Relaxed surfaces of Ba6MgNi2W3O18 (I4/mmm)

Miller indices refer to the conventional cell with roughly a = 5.7 Å, c = 24.2 Å. A slab's termination, or an adsorbate's site, needn't be the most stable one. Unless it was free, the lattice is the bulk crystal's, which may come from another functional.

A (103) slab with O2H added as an adsorbate (24 Ba, 1 H, 4 Mg, 8 Ni, 74 O and 12 W atoms, net moment 1 μB), relaxed in r2SCAN with the first 33 atoms held:
123
Lattice="5.7167 0 0 0 29.6998 0 0 0 25.1385" pbc="T T F"
Mg 5.705 6.634 7.115
Ni 0.004 26.381 7.248
Ni 5.706 16.521 7.312
O 1.496 5.729 7.667
O 4.18 5.747 7.654
O 1.516 25.514 7.718
O 4.208 25.515 7.725
Ba 5.713 3.137 7.77
O 2.856 3.388 7.816
O 5.711 8.336 7.826
Ba 5.709 13.089 7.828
O 1.501 15.644 7.78
O 4.191 15.648 7.76
O 0.001 18.24 7.843
Ba 0.004 22.939 7.807
O 0.002 28.105 7.771
O 1.346 0.734 7.93
O 4.369 0.733 7.931
O 2.855 13.314 7.901
Ba 2.856 18.305 7.932
O 2.86 23.188 7.871
Ba 2.859 28.164 7.88
Ba 2.852 8.421 7.959
O 1.342 10.676 7.964
O 4.361 10.674 7.964
O 1.353 20.559 8.017
O 4.368 20.56 8.012
W 2.851 4.909 8.799
W 0 0.021 8.95
W 2.851 14.816 8.923
W 2.862 24.692 8.881
W 5.711 9.958 8.969
W 5.716 19.845 9.037
O 1.461 4.201 9.94
O 4.25 4.205 9.941
O 2.857 6.549 9.978
O 4.248 14.106 10.046
O 1.471 23.995 10.015
O 4.247 23.995 10.019
O 2.855 26.345 10.016
Ba 2.853 1.637 10.066
O 5.703 1.563 10.084
O 1.364 9.056 10.123
O 4.343 9.058 10.12
O 5.714 11.493 10.138
O 1.467 14.102 10.054
O 2.859 16.443 10.075
O 1.365 28.83 10.098
O 4.346 28.824 10.094
Ba 0.004 6.629 10.249
Ba 2.856 11.549 10.15
O 1.357 18.942 10.172
O 4.356 18.943 10.169
O 5.715 21.383 10.183
Ba 2.858 21.452 10.156
Ba 5.715 26.411 10.309
Ba 5.716 16.509 10.376
Mg 5.71 3.31 11.282
Ni 2.859 8.239 11.271
Ni 2.853 28.027 11.265
Ni 0.001 13.208 11.358
Mg 2.858 18.133 11.351
Ni 5.715 23.118 11.365
Ba 2.853 4.934 12.311
Ba 2.855 24.743 12.324
O 1.485 2.459 12.399
Ba 2.861 14.804 12.374
Ba 5.695 0.013 12.482
O 2.86 0.064 12.465
O 4.201 2.519 12.469
Ba 0.01 9.895 12.488
O 2.86 9.945 12.499
O 1.495 12.384 12.521
O 4.231 12.383 12.52
O 2.857 19.886 12.546
O 1.489 22.323 12.538
O 4.224 22.324 12.539
O 0.042 4.992 12.56
O 1.41 7.342 12.583
O 4.398 7.383 12.569
Ba 5.716 19.819 12.56
O 0 24.81 12.617
O 1.382 27.163 12.615
O 4.319 27.154 12.612
O 5.715 14.9 12.658
O 1.397 17.242 12.695
O 4.327 17.248 12.693
W 2.821 1.616 13.572
W 0.01 6.612 13.687
W 2.865 11.472 13.675
W 2.856 21.432 13.685
W 5.71 26.466 13.749
W 0.001 16.533 13.838
O 1.48 0.905 14.61
O 4.165 0.941 14.636
O 2.694 3.292 14.687
O 4.317 5.806 14.744
O 4.216 10.742 14.668
O 1.514 10.757 14.676
Ba 0.005 13.017 14.68
O 1.509 20.72 14.704
O 4.203 20.72 14.705
Ba 5.676 3.156 14.77
O 1.475 5.748 14.831
O 0.088 8.039 14.807
Ba 2.863 8.32 14.823
O 2.871 13.091 14.824
O 0.008 18.053 14.824
Ba 5.713 22.992 14.752
O 5.699 27.974 14.753
Ba 2.85 28.232 14.833
Ba 2.86 18.313 14.864
O 2.854 23.053 14.855
O 1.34 25.65 14.914
O 4.369 25.637 14.91
O 1.338 15.691 14.973
O 4.369 15.709 14.971
Ni 2.851 24.78 15.382
Ni 2.9 4.869 15.524
Mg 2.86 14.801 15.52
O 3.93 4.142 16.836
O 3.963 5.314 17.665
H 3.273 5.101 18.312

A (103) slab with O2H added as an adsorbate (24 Ba, 1 H, 4 Mg, 8 Ni, 74 O and 12 W atoms, net moment 1 μB), relaxed in r2SCAN with the first 33 atoms held:
123
Lattice="5.7167 0 0 0 29.6998 0 0 0 25.1385" pbc="T T F"
Mg 5.705 6.634 7.115
Ni 0.004 26.381 7.248
Ni 5.706 16.521 7.312
O 1.496 5.729 7.667
O 4.18 5.747 7.654
O 1.516 25.514 7.718
O 4.208 25.515 7.725
Ba 5.713 3.137 7.77
O 2.856 3.388 7.816
O 5.711 8.336 7.826
Ba 5.709 13.089 7.828
O 1.501 15.644 7.78
O 4.191 15.648 7.76
O 0.001 18.24 7.843
Ba 0.004 22.939 7.807
O 0.002 28.105 7.771
O 1.346 0.734 7.93
O 4.369 0.733 7.931
O 2.855 13.314 7.901
Ba 2.856 18.305 7.932
O 2.86 23.188 7.871
Ba 2.859 28.164 7.88
Ba 2.852 8.421 7.959
O 1.342 10.676 7.964
O 4.361 10.674 7.964
O 1.353 20.559 8.017
O 4.368 20.56 8.012
W 2.851 4.909 8.799
W 0 0.021 8.95
W 2.851 14.816 8.923
W 2.862 24.692 8.881
W 5.711 9.958 8.969
W 5.716 19.845 9.037
O 1.461 4.193 9.937
O 4.248 4.202 9.94
O 2.85 6.543 9.979
O 4.247 14.106 10.046
O 1.471 23.996 10.015
O 4.247 23.996 10.019
O 2.856 26.346 10.015
Ba 2.857 1.64 10.059
O 5.713 1.562 10.092
O 1.36 9.052 10.126
O 4.338 9.06 10.114
O 5.712 11.493 10.138
O 1.466 14.102 10.053
O 2.858 16.443 10.074
O 1.365 28.829 10.097
O 4.347 28.826 10.094
Ba 0.005 6.631 10.242
Ba 2.854 11.55 10.151
O 1.357 18.942 10.172
O 4.356 18.943 10.169
O 5.715 21.384 10.183
Ba 2.858 21.45 10.156
Ba 5.716 26.408 10.309
Ba 5.714 16.507 10.377
Mg 5.713 3.317 11.287
Ni 2.86 8.241 11.278
Ni 2.854 28.026 11.265
Ni 5.714 13.208 11.36
Mg 2.856 18.131 11.351
Ni 5.714 23.116 11.366
Ba 2.853 4.939 12.297
Ba 2.854 24.741 12.325
O 1.497 2.5 12.447
Ba 2.856 14.803 12.377
Ba 5.7 -0.001 12.48
O 2.856 0.062 12.454
O 4.21 2.505 12.467
O 0.038 5.008 12.528
O 4.381 7.393 12.526
O 2.855 9.948 12.497
Ba 5.714 9.899 12.489
O 1.487 12.384 12.522
O 4.225 12.383 12.523
O 2.856 19.885 12.544
O 1.488 22.324 12.539
O 4.222 22.325 12.54
O 1.411 7.347 12.624
Ba 5.714 19.814 12.56
O 5.715 24.81 12.617
O 1.382 27.162 12.615
O 4.321 27.157 12.609
O 5.713 14.899 12.657
O 1.391 17.244 12.694
O 4.322 17.245 12.693
W 2.835 1.601 13.567
W 5.688 6.618 13.671
W 2.856 11.471 13.675
W 2.854 21.428 13.683
W 5.708 26.462 13.75
W 5.714 16.53 13.839
O 1.487 0.904 14.606
O 4.17 0.929 14.641
O 4.241 5.773 14.649
O 1.502 10.747 14.671
O 4.203 10.745 14.674
Ba 5.714 13.014 14.686
O 1.508 20.717 14.702
O 4.201 20.719 14.704
Ba 5.679 3.131 14.792
O 2.803 3.269 14.752
O 5.697 8.044 14.802
O 2.856 13.09 14.824
O 5.714 18.051 14.823
Ba 5.711 22.984 14.756
O 5.699 27.975 14.75
Ba 2.846 28.218 14.848
O 1.307 5.728 14.893
Ba 2.827 8.329 14.859
Ba 2.856 18.308 14.869
O 2.852 23.049 14.859
O 4.362 25.64 14.905
O 1.339 25.65 14.914
O 1.34 15.697 14.971
O 4.368 15.7 14.97
Ni 2.848 24.773 15.383
Ni 2.814 4.888 15.519
Mg 2.855 14.799 15.525
H 5.144 5.693 16.568
O 4.865 4.992 17.19
O 3.438 5.164 17.221

A (103) slab (24 Ba, 4 Mg, 8 Ni, 72 O and 12 W atoms), relaxed in r2SCAN with the first 33 atoms held:
120
Lattice="5.7167 0 0 0 29.6998 0 0 0 25.1385" pbc="T T F"
Mg 5.705 6.634 7.115
Ni 0.004 26.381 7.248
Ni 5.706 16.521 7.312
O 1.496 5.729 7.667
O 4.18 5.747 7.654
O 1.516 25.514 7.718
O 4.208 25.515 7.725
Ba 5.713 3.137 7.77
O 2.856 3.388 7.816
O 5.711 8.336 7.826
Ba 5.709 13.089 7.828
O 1.501 15.644 7.78
O 4.191 15.648 7.76
O 0.001 18.24 7.843
Ba 0.004 22.939 7.807
O 0.002 28.105 7.771
O 1.346 0.734 7.93
O 4.369 0.733 7.931
O 2.855 13.314 7.901
Ba 2.856 18.305 7.932
O 2.86 23.188 7.871
Ba 2.859 28.164 7.88
Ba 2.852 8.421 7.959
O 1.342 10.676 7.964
O 4.361 10.674 7.964
O 1.353 20.559 8.017
O 4.368 20.56 8.012
W 2.851 4.909 8.799
W 0 0.021 8.95
W 2.851 14.816 8.923
W 2.862 24.692 8.881
W 5.711 9.958 8.969
W 5.716 19.845 9.037
O 1.462 4.197 9.948
O 4.25 4.204 9.941
O 2.851 6.543 9.978
O 4.247 14.108 10.046
O 1.471 23.994 10.015
O 4.248 23.994 10.018
O 2.858 26.344 10.016
Ba 2.857 1.63 10.075
O 5.716 1.564 10.091
O 1.363 9.057 10.124
O 4.342 9.056 10.125
Ba 2.853 11.549 10.15
O 5.711 11.495 10.135
O 1.466 14.104 10.053
O 2.858 16.444 10.074
O 1.367 28.827 10.093
O 4.35 28.825 10.093
O 1.357 18.942 10.171
O 4.356 18.943 10.169
O 5.716 21.383 10.183
Ba 2.858 21.452 10.154
Ba 5.712 6.637 10.266
Ba 0.001 26.408 10.308
Ba 5.714 16.51 10.375
Mg 5.715 3.314 11.286
Ni 2.852 8.236 11.285
Ni 2.858 28.032 11.267
Ni 5.713 13.213 11.355
Mg 2.857 18.135 11.35
Ni 0 23.117 11.365
Ba 2.854 4.939 12.263
Ba 2.858 24.74 12.323
Ba 2.856 14.813 12.374
O 2.858 0.065 12.45
O 1.498 2.505 12.466
O 4.215 2.506 12.463
Ba 5.712 9.901 12.491
O 2.853 9.954 12.506
O 1.485 12.393 12.517
O 4.223 12.393 12.516
O 2.858 19.887 12.543
O 1.491 22.324 12.539
O 4.225 22.324 12.539
Ba 5.716 29.696 12.478
O 5.715 5.004 12.567
O 1.387 7.343 12.589
O 4.323 7.343 12.591
Ba 5.716 19.819 12.558
O 0 24.805 12.614
O 1.389 27.155 12.614
O 4.328 27.155 12.614
O 5.713 14.907 12.66
O 1.392 17.249 12.693
O 4.321 17.251 12.692
W 2.857 1.603 13.596
W 5.713 6.633 13.717
W 2.854 11.491 13.672
W 2.858 21.43 13.683
W 0 26.457 13.749
W 5.714 16.542 13.838
O 1.508 0.889 14.62
O 4.209 0.889 14.618
Ba 5.715 3.14 14.705
O 0 8.136 14.738
O 1.506 10.775 14.678
O 4.203 10.774 14.676
Ba 5.713 13.03 14.68
O 1.511 20.718 14.703
O 4.204 20.717 14.703
O 2.859 3.208 14.791
Ba 2.852 8.36 14.812
O 2.856 13.114 14.815
O 5.715 18.064 14.82
Ba 5.716 22.985 14.753
O 0 27.961 14.759
Ba 2.858 28.209 14.825
O 1.346 5.806 14.871
O 4.37 5.804 14.873
Ba 2.857 18.315 14.867
O 2.858 23.046 14.86
O 1.345 25.634 14.91
O 4.371 25.634 14.909
O 1.338 15.713 14.977
O 4.37 15.715 14.976
Ni 2.857 4.927 15.326
Ni 2.858 24.77 15.384
Mg 2.855 14.817 15.523
